Relaxed structures from a DFT study of Cr on Te's site in free-standing monolayer 2H-MoTe2

They can include metastable forms and reference structures, such as a clean host or a free molecule. Learned potentials proposed many of the starting structures, and made any amorphous part.

A slab (CrMo36Te71, charge +1, net moment 5 μB), relaxed in HSE06:
108
Lattice="21.0747 0 0 -10.5374 18.2512 0 0 0 20" pbc="T T F"
Te -0.002 2.026 8.015
Te 3.5 2.05 8.129
Te 17.571 2.05 8.129
Te -1.773 5.049 8.129
Te 1.769 5.048 8.129
Te -8.808 17.233 8.129
Te 8.805 17.233 8.129
Te 7.019 2.038 8.202
Te 10.535 2.034 8.222
Te 14.052 2.038 8.201
Te 5.27 5.07 8.206
Te 8.781 5.073 8.218
Te 12.29 5.073 8.218
Te 15.801 5.07 8.207
Te -3.523 8.101 8.201
Te -0.002 8.103 8.194
Te 3.519 8.101 8.202
Te 7.028 8.11 8.218
Te 10.535 8.11 8.229
Te 14.043 8.11 8.218
Te -5.277 11.148 8.222
Te -1.762 11.149 8.203
Te 1.759 11.149 8.203
Te 5.274 11.148 8.222
Te 8.782 11.148 8.219
Te 12.289 11.148 8.219
Te -7.039 14.191 8.202
Te -3.52 14.192 8.203
Te -0.002 14.194 8.212
Te 3.516 14.192 8.203
Te 7.035 14.191 8.201
Te 10.535 14.19 8.207
Te -5.278 17.24 8.195
Te -1.759 17.241 8.203
Te 1.755 17.242 8.203
Te 5.274 17.24 8.195
Mo 3.446 0.036 9.927
Mo 17.626 0.037 9.927
Mo -0.002 0.095 9.864
Mo -1.675 2.993 9.864
Mo 1.67 2.992 9.865
Mo -0.002 6.008 9.927
Mo 7.013 0.013 9.984
Mo 14.058 0.013 9.984
Mo 5.228 3.033 9.976
Mo 8.765 3.047 10.004
Mo 12.306 3.047 10.004
Mo 15.842 3.032 9.976
Mo -3.488 6.053 9.976
Mo 3.484 6.053 9.976
Mo 7.021 6.081 10.005
Mo 10.535 6.079 10.014
Mo 14.05 6.082 10.005
Mo -1.765 9.108 9.984
Mo 1.761 9.109 9.984
Mo 5.265 9.109 10.004
Mo 8.777 9.126 10.014
Mo 12.294 9.126 10.014
Mo 15.806 9.109 10.004
Mo -3.513 12.167 9.997
Mo -0.002 12.154 9.992
Mo 3.509 12.167 9.997
Mo 7.036 12.176 10.004
Mo 10.536 12.168 10.005
Mo 14.035 12.176 10.004
Mo -8.795 15.246 9.976
Mo -5.288 15.21 9.984
Mo -1.769 15.214 9.992
Mo 1.765 15.214 9.992
Mo 5.284 15.209 9.984
Mo 8.791 15.245 9.976
Mo -0.002 18.248 9.997
Te 3.394 2.025 11.724
Te 17.677 2.025 11.724
Te -1.698 4.969 11.724
Te 1.694 4.968 11.724
Te -0.002 8.051 11.736
Te -8.839 17.338 11.724
Te -5.322 17.266 11.736
Te 5.318 17.266 11.736
Te 8.836 17.338 11.724
Te 6.987 2.029 11.777
Te 10.535 2.027 11.783
Te 14.083 2.029 11.777
Te 5.245 5.056 11.772
Te 8.773 5.066 11.8
Te 12.298 5.066 11.8
Te 15.826 5.056 11.772
Te -3.499 8.078 11.777
Te 3.495 8.078 11.777
Te 7.017 8.106 11.8
Te 10.535 8.11 11.801
Te 14.054 8.106 11.8
Te -1.757 11.137 11.779
Te 1.753 11.137 11.779
Te -5.271 11.152 11.783
Te 5.267 11.152 11.783
Te 8.78 11.159 11.8
Te 12.291 11.159 11.8
Te -7.047 14.224 11.777
Te -3.527 14.203 11.779
Te -0.002 14.194 11.771
Te 3.523 14.203 11.779
Te 7.043 14.223 11.778
Te 10.535 14.219 11.772
Te -1.772 17.243 11.779
Te 1.768 17.243 11.779
Cr -0.002 2.026 11.985

A slab (CrMo36Te71, net moment 4 μB), relaxed in HSE06:
108
Lattice="21.0747 0 0 -10.5374 18.2512 0 0 0 20" pbc="T T F"
Te -0.013 2.019 8.114
Te 3.499 2.045 8.199
Te 17.548 2.031 8.188
Te -1.768 5.102 8.153
Te 1.764 5.05 8.198
Te -8.758 17.21 8.152
Te 8.774 17.222 8.185
Te 7.019 2.036 8.265
Te 10.534 2.033 8.287
Te 14.047 2.034 8.264
Te 5.264 5.067 8.274
Te 8.777 5.071 8.283
Te 12.289 5.071 8.279
Te 15.804 5.072 8.264
Te -3.52 8.119 8.252
Te 0.003 8.119 8.252
Te 3.517 8.102 8.265
Te 7.024 8.107 8.283
Te 10.534 8.109 8.29
Te 14.045 8.112 8.271
Te 5.271 11.148 8.287
Te 8.78 11.149 8.279
Te 12.291 11.149 8.272
Te -5.27 11.152 8.275
Te -1.756 11.159 8.257
Te 1.761 11.155 8.265
Te -7.021 14.185 8.251
Te -3.507 14.193 8.257
Te 0.003 14.197 8.274
Te 3.514 14.192 8.268
Te 7.029 14.19 8.264
Te 10.538 14.193 8.264
Te -5.26 17.237 8.252
Te -1.753 17.241 8.265
Te 1.754 17.24 8.268
Te 5.262 17.234 8.255
Mo 0.048 0.01 9.9
Mo 1.678 2.999 9.939
Mo -1.718 3.079 9.902
Mo 3.469 0.016 9.988
Mo 7.024 0.009 10.045
Mo 14.052 0.007 10.049
Mo 17.586 0.013 9.999
Mo 5.232 3.027 10.041
Mo 15.831 3.035 10.031
Mo -0.008 6.037 9.988
Mo -3.48 6.076 10.021
Mo 3.481 6.059 10.041
Mo -1.764 9.126 10.037
Mo 1.763 9.12 10.045
Mo -8.771 15.241 10.021
Mo -5.272 15.203 10.037
Mo 5.276 15.208 10.049
Mo 8.787 15.235 10.03
Mo 8.764 3.045 10.067
Mo 12.303 3.045 10.066
Mo 7.018 6.08 10.069
Mo 10.535 6.078 10.073
Mo 14.05 6.088 10.059
Mo 5.263 9.109 10.067
Mo 8.775 9.126 10.073
Mo 12.298 9.128 10.067
Mo 15.807 9.116 10.055
Mo -3.506 12.171 10.052
Mo 0 12.159 10.053
Mo 3.508 12.169 10.061
Mo 7.032 12.174 10.065
Mo 10.541 12.166 10.058
Mo 14.043 12.173 10.055
Mo -1.764 15.214 10.053
Mo 1.764 15.214 10.057
Mo -0.001 18.247 10.061
Te 3.396 2.014 11.784
Te 6.988 2.026 11.84
Te 10.535 2.027 11.845
Te 14.084 2.032 11.837
Te 17.676 2.038 11.774
Te -1.708 5.008 11.792
Te 1.685 4.977 11.784
Te 5.238 5.052 11.834
Te 15.836 5.064 11.815
Te -3.498 8.089 11.827
Te -0.003 8.07 11.795
Te 3.492 8.081 11.84
Te -1.756 11.144 11.837
Te 1.753 11.142 11.842
Te -5.267 11.155 11.835
Te 5.267 11.152 11.845
Te -7.037 14.218 11.827
Te -3.521 14.201 11.837
Te -0.001 14.195 11.834
Te 3.522 14.201 11.844
Te 7.045 14.223 11.836
Te 10.547 14.224 11.814
Te -1.768 17.24 11.842
Te 1.766 17.242 11.844
Te -8.811 17.309 11.79
Te -5.306 17.256 11.795
Te 5.302 17.256 11.811
Te 8.846 17.33 11.775
Cr -0.17 1.921 11.886
Te 8.772 5.066 11.86
Te 12.304 5.069 11.855
Te 7.017 8.106 11.86
Te 10.539 8.112 11.855
Te 14.057 8.11 11.852
Te 8.785 11.163 11.855
Te 12.296 11.161 11.852

A slab (CrMo36Te71, charge -1, net moment 3 μB), relaxed in HSE06:
108
Lattice="21.0747 0 0 -10.5374 18.2512 0 0 0 20" pbc="T T F"
Te -0.002 2.026 8.153
Te 3.543 2.015 8.171
Te 17.527 2.015 8.17
Te -1.764 5.104 8.17
Te 1.76 5.103 8.171
Te -0.002 8.132 8.246
Te -8.755 17.213 8.169
Te -5.251 17.225 8.246
Te 5.247 17.225 8.246
Te 8.752 17.213 8.169
Te 7.032 2.026 8.255
Te 10.536 2.027 8.278
Te 14.038 2.026 8.255
Te 5.264 5.067 8.263
Te 8.78 5.068 8.274
Te 12.291 5.068 8.274
Te 15.808 5.067 8.264
Te -3.518 8.119 8.256
Te 3.514 8.119 8.255
Te 7.023 8.111 8.274
Te 10.536 8.11 8.285
Te 14.048 8.111 8.274
Te -5.271 11.152 8.278
Te -1.759 11.16 8.261
Te 1.755 11.16 8.261
Te 5.267 11.152 8.278
Te 8.779 11.152 8.274
Te 12.292 11.152 8.274
Te -7.021 14.187 8.255
Te -3.508 14.189 8.261
Te -0.002 14.194 8.271
Te 3.504 14.189 8.261
Te 7.017 14.186 8.255
Te 10.536 14.198 8.264
Te -1.751 17.233 8.261
Te 1.747 17.233 8.261
Mo 1.768 3.048 9.903
Mo 19.301 3.05 9.902
Mo 10.535 18.231 9.901
Mo 3.506 0.001 9.992
Mo 7.031 -0.001 10.041
Mo 14.039 -0.001 10.041
Mo 17.566 0.002 9.991
Mo 5.251 3.019 10.022
Mo 15.819 3.017 10.022
Mo -3.486 6.08 10.023
Mo -0.002 6.077 9.993
Mo 3.484 6.08 10.022
Mo -1.762 9.132 10.041
Mo 1.759 9.131 10.041
Mo -8.771 15.234 10.022
Mo -5.266 15.201 10.041
Mo 5.263 15.2 10.04
Mo 8.766 15.233 10.022
Mo 8.772 3.04 10.058
Mo 12.299 3.04 10.058
Mo 7.021 6.082 10.055
Mo 10.536 6.077 10.065
Mo 14.05 6.082 10.055
Mo -5.266 9.118 10.058
Mo 5.263 9.118 10.058
Mo 8.774 9.127 10.065
Mo 12.297 9.127 10.065
Mo -7.03 12.173 10.058
Mo -3.508 12.17 10.056
Mo -0.002 12.163 10.053
Mo 3.504 12.17 10.055
Mo 7.026 12.173 10.058
Mo 10.536 12.168 10.055
Mo -1.761 15.21 10.053
Mo 1.757 15.21 10.053
Mo -0.002 18.242 10.056
Cr -0.004 2.025 11.739
Te 3.421 2.021 11.777
Te 6.994 2.024 11.829
Te 10.536 2.024 11.839
Te 14.076 2.024 11.829
Te 17.65 2.02 11.777
Te -1.707 4.994 11.778
Te 1.704 4.994 11.777
Te 5.236 5.051 11.808
Te 8.77 5.064 11.847
Te 12.301 5.064 11.847
Te 15.836 5.05 11.808
Te -3.498 8.087 11.829
Te -0.002 8.086 11.804
Te 3.494 8.087 11.829
Te 7.015 8.105 11.847
Te 10.535 8.11 11.847
Te 14.056 8.105 11.847
Te -1.756 11.146 11.84
Te 1.753 11.146 11.839
Te -5.269 11.154 11.839
Te 5.265 11.154 11.838
Te 8.78 11.163 11.847
Te 12.291 11.163 11.847
Te -7.039 14.22 11.829
Te -3.519 14.199 11.84
Te -0.002 14.194 11.836
Te 3.515 14.199 11.839
Te 7.034 14.22 11.829
Te 10.535 14.231 11.807
Te -5.291 17.248 11.803
Te -1.764 17.238 11.84
Te 1.761 17.237 11.839
Te 5.288 17.248 11.802
Te -8.822 17.318 11.777
Te 8.818 17.317 11.776

A slab (CrMo36Te71, charge -2, net moment 2 μB), relaxed in HSE06:
108
Lattice="21.0747 0 0 -10.5374 18.2512 0 0 0 20" pbc="T T F"
Te 0.011 2.028 8.118
Te 3.548 2.018 8.144
Te 17.548 2 8.141
Te 1.767 5.105 8.144
Te -8.75 17.223 8.14
Te 8.76 17.217 8.14
Te 7.032 2.022 8.238
Te 14.055 2.027 8.246
Te 15.862 5.027 8.194
Te -1.75 5.102 8.155
Te 5.262 5.067 8.247
Te 8.756 5.053 8.232
Te -3.531 8.109 8.24
Te -0.003 8.134 8.226
Te 3.513 8.122 8.239
Te 1.753 11.161 8.247
Te 12.287 11.221 8.204
Te -7.015 14.2 8.243
Te -3.509 14.188 8.244
Te 3.503 14.188 8.247
Te 7.018 14.19 8.233
Te 10.535 14.223 8.238
Te -5.248 17.23 8.224
Te -1.75 17.23 8.247
Te 1.749 17.236 8.249
Te 5.253 17.223 8.225
Te 10.536 2.029 8.265
Te 12.293 5.067 8.28
Te 7.027 8.11 8.259
Te 10.54 8.11 8.292
Te 14.003 8.085 8.325
Te -5.286 11.147 8.262
Te -1.77 11.154 8.257
Te 5.271 11.152 8.265
Te 8.789 11.163 8.263
Te -0.003 14.192 8.258
Mo 19.319 3.035 9.873
Mo 1.774 3.051 9.875
Mo 10.543 18.238 9.872
Mo 3.506 0.009 9.968
Mo 5.247 3.015 10.001
Mo 8.76 3.044 10.041
Mo 12.304 3.02 10.042
Mo 15.866 3.012 10.002
Mo 10.465 6.032 10.05
Mo 14.166 5.955 10.039
Mo -3.486 6.062 10.003
Mo 0.015 6.079 9.97
Mo 3.479 6.08 10.002
Mo 7.021 6.071 10.037
Mo -5.252 9.127 10.043
Mo -1.766 9.113 10.025
Mo 1.755 9.132 10.025
Mo 5.261 9.114 10.041
Mo 8.761 9.139 10.048
Mo 12.249 9.294 10.05
Mo -3.526 12.175 10.041
Mo -0.003 12.162 10.039
Mo 3.503 12.168 10.04
Mo 7.03 12.184 10.039
Mo 10.553 12.208 10.034
Mo 14.03 12.183 10.041
Mo -5.257 15.214 10.022
Mo -1.763 15.206 10.038
Mo 1.756 15.209 10.038
Mo 5.267 15.201 10.021
Mo 8.767 15.247 9.997
Mo -8.773 15.256 9.999
Mo -3.508 18.249 10.023
Mo -0.005 18.241 10.04
Mo 3.515 18.245 10.023
Mo 7.042 18.246 9.967
Cr 0.007 2.026 11.711
Te -1.691 4.987 11.745
Te 3.42 2.023 11.755
Te 6.99 2.021 11.809
Te 10.535 2.026 11.82
Te 14.097 2.025 11.802
Te 17.68 2.004 11.757
Te 1.709 4.99 11.758
Te 5.231 5.049 11.786
Te 15.896 5.007 11.841
Te 12.303 5.062 11.811
Te -3.509 8.074 11.812
Te -0.003 8.082 11.787
Te 3.493 8.086 11.81
Te 7.017 8.103 11.828
Te 10.538 8.111 11.808
Te 14.011 8.078 11.767
Te -5.285 11.15 11.824
Te -1.768 11.139 11.815
Te 1.751 11.145 11.824
Te 5.271 11.153 11.817
Te 8.791 11.177 11.82
Te -7.037 14.237 11.802
Te -3.523 14.2 11.826
Te -0.003 14.193 11.82
Te 3.518 14.199 11.82
Te 7.04 14.226 11.808
Te 10.534 14.259 11.787
Te -1.766 17.237 11.822
Te 1.765 17.242 11.82
Te 5.299 17.247 11.782
Te -8.821 17.332 11.755
Te -5.294 17.256 11.785
Te 8.829 17.322 11.752
Te 8.743 5.048 11.856
Te 12.283 11.238 11.882

A slab (CrMo36Te71, charge -2, net moment 2 μB), relaxed in HSE06:
108
Lattice="21.0747 0 0 -10.5374 18.2512 0 0 0 20" pbc="T T F"
Te -1.778 5.225 8.11
Te -8.658 17.141 8.109
Te 3.506 2.002 8.226
Te 17.507 2.014 8.212
Te 1.731 5.077 8.226
Te 8.741 17.196 8.211
Te 7.021 2.021 8.292
Te 10.525 2.027 8.329
Te 14.028 2.025 8.292
Te 5.231 5.048 8.335
Te 8.761 5.062 8.314
Te 12.281 5.064 8.306
Te 15.816 5.078 8.316
Te 0.004 8.148 8.302
Te 3.504 8.112 8.292
Te 7.008 8.098 8.314
Te 10.522 8.103 8.326
Te 14.042 8.114 8.294
Te -3.524 8.179 8.256
Te 5.262 11.143 8.329
Te 8.77 11.146 8.306
Te 12.292 11.145 8.294
Te -5.256 11.161 8.301
Te -1.743 11.181 8.281
Te 1.761 11.167 8.295
Te -6.973 14.151 8.256
Te -3.482 14.193 8.281
Te 0.01 14.201 8.314
Te 3.506 14.188 8.304
Te 7.011 14.178 8.292
Te 10.549 14.2 8.316
Te -5.235 17.222 8.302
Te -1.742 17.235 8.295
Te 1.747 17.236 8.304
Te 5.231 17.215 8.286
Te -0.083 1.98 8.379
Mo 19.153 3.295 9.927
Mo 10.674 17.981 9.926
Mo 1.779 3.055 9.989
Mo -0.039 6.075 10.03
Mo -3.466 6.172 10.036
Mo -8.681 15.205 10.036
Mo -7.052 18.222 10.03
Mo 6.987 18.229 10.04
Mo 7.057 0.004 10.083
Mo 14.03 0 10.087
Mo 5.239 2.973 10.073
Mo 8.751 3.04 10.101
Mo 12.296 3.043 10.098
Mo 15.801 3.007 10.059
Mo 3.438 6.092 10.073
Mo 7.013 6.077 10.1
Mo 10.524 6.064 10.101
Mo 14.032 6.096 10.08
Mo -5.27 9.132 10.077
Mo 5.252 9.1 10.101
Mo 8.757 9.125 10.101
Mo 12.298 9.129 10.089
Mo -1.78 9.17 10.067
Mo 1.775 9.151 10.083
Mo 10.539 12.146 10.08
Mo -7.021 12.163 10.077
Mo -3.486 12.183 10.08
Mo 0.005 12.165 10.089
Mo 3.496 12.173 10.099
Mo 7.027 12.169 10.098
Mo -5.243 15.166 10.067
Mo -1.756 15.215 10.089
Mo 1.765 15.214 10.096
Mo 5.259 15.192 10.087
Mo 8.748 15.223 10.059
Mo -0.004 18.234 10.099
Cr -0.305 1.851 11.462
Te 3.404 1.989 11.837
Te 17.641 2.03 11.824
Te 1.668 4.996 11.837
Te 5.206 5.033 11.835
Te 15.847 5.077 11.804
Te -0.011 8.106 11.819
Te 10.564 14.228 11.804
Te -5.279 17.231 11.819
Te 8.822 17.305 11.824
Te 6.99 2.014 11.883
Te 10.529 2.026 11.872
Te 14.071 2.03 11.875
Te -1.759 5.113 11.868
Te 8.76 5.061 11.891
Te 12.3 5.069 11.882
Te -3.511 8.14 11.866
Te 3.483 8.088 11.883
Te 7.007 8.097 11.891
Te 10.532 8.109 11.869
Te 14.054 8.112 11.871
Te 5.263 11.147 11.872
Te -5.259 11.159 11.856
Te -1.751 11.163 11.877
Te 1.752 11.154 11.887
Te 8.784 11.16 11.882
Te 12.296 11.158 11.871
Te -7 14.183 11.866
Te -3.502 14.195 11.877
Te 0.003 14.197 11.871
Te 3.516 14.197 11.886
Te 7.037 14.213 11.875
Te -8.745 17.213 11.868
Te -1.758 17.233 11.887
Te 1.759 17.24 11.886
Te 5.271 17.239 11.859

A slab (CrMo36Te71, charge +1, net moment 5 μB), relaxed in rev-vdW-DF2:
108
Lattice="21.2289 0 0 -10.6145 18.3848 0 0 0 20" pbc="T T F"
Te 0 2.044 8.063
Te 3.534 2.062 8.186
Te 17.695 2.061 8.186
Te -1.783 5.095 8.187
Te 1.782 5.094 8.187
Te -8.864 17.359 8.184
Te 8.864 17.359 8.185
Te 7.075 2.054 8.267
Te 10.614 2.051 8.289
Te 14.154 2.054 8.268
Te 5.309 5.109 8.27
Te 8.847 5.111 8.286
Te 12.382 5.111 8.286
Te 15.92 5.108 8.271
Te -3.547 8.165 8.268
Te 0 8.165 8.262
Te 3.547 8.165 8.267
Te 7.081 8.171 8.285
Te 10.615 8.171 8.293
Te 14.148 8.171 8.285
Te -5.313 11.232 8.288
Te -1.773 11.232 8.271
Te 1.773 11.232 8.271
Te 5.313 11.232 8.287
Te 8.848 11.232 8.284
Te 12.381 11.231 8.284
Te -7.086 14.296 8.266
Te -3.543 14.298 8.271
Te 0 14.3 8.279
Te 3.543 14.298 8.271
Te 7.086 14.296 8.265
Te 10.615 14.297 8.267
Te -5.313 17.368 8.261
Te -1.77 17.369 8.271
Te 1.77 17.369 8.272
Te 5.312 17.367 8.26
Mo 0.001 0.095 9.941
Mo -1.687 3.018 9.942
Mo 1.688 3.017 9.942
Mo 3.471 0.039 10.013
Mo 17.757 0.038 10.012
Mo 0 6.053 10.013
Mo 7.066 0.015 10.074
Mo 10.614 0 10.088
Mo 14.164 0.015 10.073
Mo 5.266 3.053 10.061
Mo 8.832 3.07 10.094
Mo 12.397 3.07 10.095
Mo 15.963 3.053 10.062
Mo -3.507 6.099 10.062
Mo 3.507 6.1 10.061
Mo 7.073 6.127 10.093
Mo 10.614 6.128 10.103
Mo 14.156 6.127 10.094
Mo -1.777 9.176 10.074
Mo 1.777 9.177 10.073
Mo 5.305 9.179 10.093
Mo 8.845 9.194 10.102
Mo 12.385 9.193 10.102
Mo 15.924 9.179 10.094
Mo 0 12.245 10.083
Mo -3.538 12.257 10.087
Mo 3.538 12.257 10.087
Mo 7.088 12.266 10.092
Mo 10.614 12.261 10.092
Mo 14.141 12.267 10.093
Mo -5.325 15.323 10.073
Mo -1.779 15.327 10.083
Mo 1.779 15.327 10.082
Mo 5.325 15.323 10.072
Mo -8.856 15.363 10.059
Mo 8.857 15.362 10.059
Te 3.413 2.044 11.833
Te 17.815 2.043 11.833
Te -1.707 4.999 11.834
Te 1.708 4.999 11.833
Te 0 8.108 11.847
Te -5.363 17.396 11.847
Te 5.363 17.395 11.847
Te -8.909 17.471 11.832
Te 8.909 17.471 11.832
Cr -0.004 2.043 11.937
Te 7.037 2.047 11.888
Te 10.614 2.044 11.897
Te 14.191 2.047 11.889
Te 5.282 5.093 11.88
Te 8.838 5.105 11.911
Te 12.391 5.105 11.911
Te 15.947 5.093 11.881
Te -3.523 8.137 11.889
Te 3.523 8.137 11.888
Te 7.071 8.167 11.91
Te 10.614 8.172 11.914
Te 14.158 8.167 11.911
Te -5.308 11.236 11.896
Te -1.768 11.219 11.891
Te 1.769 11.22 11.891
Te 5.308 11.236 11.896
Te 8.847 11.244 11.909
Te 12.382 11.244 11.91
Te -7.099 14.332 11.887
Te -3.552 14.309 11.891
Te 0 14.3 11.886
Te 3.552 14.309 11.891
Te 7.099 14.331 11.886
Te 10.615 14.329 11.878
Te -1.784 17.371 11.892
Te 1.784 17.371 11.891

A slab (CrMo36Te71, net moment 4 μB), relaxed in rev-vdW-DF2:
108
Lattice="21.2289 0 0 -10.6145 18.3848 0 0 0 20" pbc="T T F"
Te -0.003 2.024 8.096
Te -8.818 17.333 8.14
Te 8.813 17.333 8.141
Te 3.516 2.063 8.208
Te 17.708 2.063 8.209
Te -1.777 5.113 8.17
Te 1.772 5.113 8.169
Te 7.069 2.052 8.264
Te 10.613 2.05 8.29
Te 14.157 2.052 8.266
Te 5.299 5.107 8.268
Te 8.841 5.107 8.286
Te 12.384 5.107 8.287
Te 15.926 5.106 8.27
Te -3.545 8.169 8.259
Te -0.003 8.18 8.25
Te 3.54 8.169 8.258
Te 7.075 8.168 8.277
Te 10.612 8.166 8.288
Te 14.149 8.168 8.279
Te -5.31 11.23 8.278
Te -1.774 11.24 8.261
Te 1.769 11.241 8.26
Te 5.305 11.231 8.277
Te 8.842 11.228 8.272
Te 12.382 11.228 8.272
Te -7.076 14.289 8.255
Te -3.539 14.3 8.261
Te -0.002 14.305 8.273
Te 3.534 14.3 8.262
Te 7.072 14.289 8.255
Te 10.612 14.294 8.251
Te -5.304 17.368 8.25
Te -1.769 17.371 8.269
Te 1.766 17.371 8.27
Te 5.3 17.368 8.252
Mo 10.614 18.359 9.891
Mo 3.49 0.01 10.009
Mo 17.735 0.01 10.011
Mo -1.664 3.083 9.952
Mo 1.66 3.082 9.951
Mo -0.002 6.077 10.006
Mo -8.85 15.354 10.036
Mo 8.846 15.354 10.037
Mo 7.067 0.012 10.07
Mo 10.612 -0.001 10.087
Mo 14.157 0.012 10.072
Mo 5.272 3.056 10.058
Mo 8.827 3.065 10.092
Mo 12.397 3.065 10.094
Mo 15.953 3.055 10.06
Mo -3.498 6.109 10.054
Mo 3.494 6.108 10.053
Mo 7.064 6.129 10.088
Mo 10.612 6.124 10.098
Mo 14.16 6.129 10.089
Mo -1.778 9.19 10.063
Mo 1.773 9.19 10.063
Mo 5.3 9.181 10.083
Mo 8.839 9.192 10.092
Mo 12.385 9.193 10.092
Mo 15.924 9.181 10.084
Mo -3.537 12.261 10.077
Mo -0.002 12.252 10.074
Mo 3.532 12.261 10.078
Mo 7.079 12.26 10.08
Mo 10.612 12.256 10.075
Mo 14.145 12.26 10.08
Mo -5.316 15.322 10.062
Mo -1.779 15.327 10.077
Mo 1.774 15.327 10.078
Mo 5.311 15.322 10.063
Cr 0.002 1.788 11.75
Te 3.393 2.05 11.808
Te 17.832 2.051 11.81
Te -1.7 5.031 11.844
Te 1.697 5.031 11.843
Te -0.002 8.126 11.837
Te -8.902 17.448 11.824
Te -5.354 17.388 11.845
Te 5.35 17.388 11.846
Te 8.899 17.448 11.824
Te 7.031 2.045 11.887
Te 10.612 2.044 11.894
Te 14.193 2.045 11.889
Te 5.268 5.094 11.871
Te 8.831 5.105 11.903
Te 12.393 5.105 11.904
Te 15.957 5.095 11.873
Te -3.521 8.144 11.878
Te 3.516 8.143 11.877
Te 7.065 8.168 11.9
Te 10.612 8.172 11.902
Te 14.159 8.169 11.902
Te -5.307 11.236 11.885
Te -1.77 11.227 11.882
Te 1.765 11.227 11.882
Te 5.303 11.236 11.885
Te 8.844 11.245 11.895
Te 12.38 11.245 11.895
Te -7.1 14.328 11.867
Te -3.553 14.309 11.884
Te -0.003 14.301 11.88
Te 3.548 14.308 11.884
Te 7.096 14.328 11.868
Te 10.612 14.329 11.851
Te -1.785 17.37 11.888
Te 1.78 17.37 11.889

A slab (CrMo36Te71, charge -1, net moment 3 μB), relaxed in rev-vdW-DF2:
108
Lattice="21.2289 0 0 -10.6145 18.3848 0 0 0 20" pbc="T T F"
Te 0 2.043 8.124
Te 3.566 2.034 8.142
Te 17.663 2.034 8.142
Te -1.775 5.135 8.142
Te 1.775 5.135 8.142
Te -8.824 17.344 8.142
Te 8.823 17.344 8.142
Te 7.085 2.041 8.234
Te 14.144 2.041 8.234
Te 5.301 5.103 8.246
Te 15.928 5.103 8.246
Te -3.541 8.179 8.234
Te 0 8.184 8.233
Te 3.541 8.179 8.234
Te -1.77 11.242 8.243
Te 1.77 11.242 8.243
Te -7.071 14.293 8.235
Te -3.533 14.295 8.243
Te 3.532 14.295 8.243
Te 7.071 14.293 8.235
Te 10.614 14.308 8.248
Te -5.296 17.357 8.234
Te -1.763 17.36 8.243
Te 1.763 17.36 8.243
Te 5.296 17.357 8.233
Te 10.614 2.042 8.263
Te 8.845 5.106 8.255
Te 12.384 5.106 8.256
Te 7.076 8.172 8.256
Te 10.615 8.171 8.269
Te 14.154 8.172 8.256
Te -5.307 11.236 8.264
Te 5.307 11.236 8.263
Te 8.845 11.236 8.256
Te 12.384 11.236 8.257
Te 0 14.299 8.256
Mo 1.779 3.07 9.906
Mo 19.451 3.07 9.906
Mo 10.614 18.374 9.907
Mo 3.513 0.015 9.991
Mo 7.085 0.004 10.045
Mo 14.144 0.004 10.045
Mo 17.716 0.015 9.991
Mo 5.285 3.033 10.022
Mo 15.944 3.033 10.022
Mo -3.5 6.124 10.022
Mo 0 6.099 9.991
Mo 3.5 6.124 10.022
Mo -1.776 9.198 10.045
Mo 1.776 9.198 10.045
Mo -5.306 15.312 10.046
Mo 5.306 15.312 10.045
Mo -8.83 15.356 10.024
Mo 8.83 15.356 10.024
Mo 8.834 3.063 10.063
Mo 12.395 3.063 10.063
Mo 7.075 6.127 10.059
Mo 10.615 6.121 10.07
Mo 14.154 6.127 10.059
Mo -5.301 9.183 10.063
Mo 5.301 9.183 10.063
Mo 8.839 9.197 10.07
Mo 12.39 9.197 10.071
Mo 0 12.25 10.059
Mo -7.081 12.267 10.064
Mo -3.529 12.262 10.062
Mo 3.529 12.262 10.061
Mo 7.081 12.267 10.063
Mo 10.614 12.259 10.06
Mo -1.775 15.324 10.059
Mo 1.774 15.324 10.058
Mo 0 18.374 10.061
Cr 0 2.042 11.547
Te 3.435 2.039 11.805
Te 17.794 2.039 11.805
Te -1.714 5.019 11.805
Te 1.714 5.02 11.805
Te 5.271 5.086 11.828
Te 15.958 5.085 11.828
Te 0 8.133 11.82
Te 10.614 14.343 11.83
Te -5.34 17.383 11.821
Te 5.34 17.382 11.821
Te -8.894 17.456 11.806
Te 8.893 17.456 11.805
Te 7.043 2.041 11.857
Te 10.614 2.04 11.864
Te 14.186 2.041 11.857
Te 8.835 5.102 11.875
Te 12.394 5.102 11.875
Te -3.519 8.142 11.857
Te 3.519 8.143 11.857
Te 7.067 8.164 11.875
Te 10.614 8.171 11.873
Te 14.163 8.164 11.875
Te -5.304 11.237 11.865
Te -1.767 11.226 11.868
Te 1.767 11.226 11.868
Te 5.304 11.236 11.864
Te 8.846 11.247 11.875
Te 12.382 11.247 11.876
Te -7.091 14.33 11.858
Te -3.545 14.306 11.869
Te 0 14.299 11.861
Te 3.545 14.306 11.868
Te 7.091 14.33 11.858
Te -1.778 17.366 11.868
Te 1.778 17.366 11.868
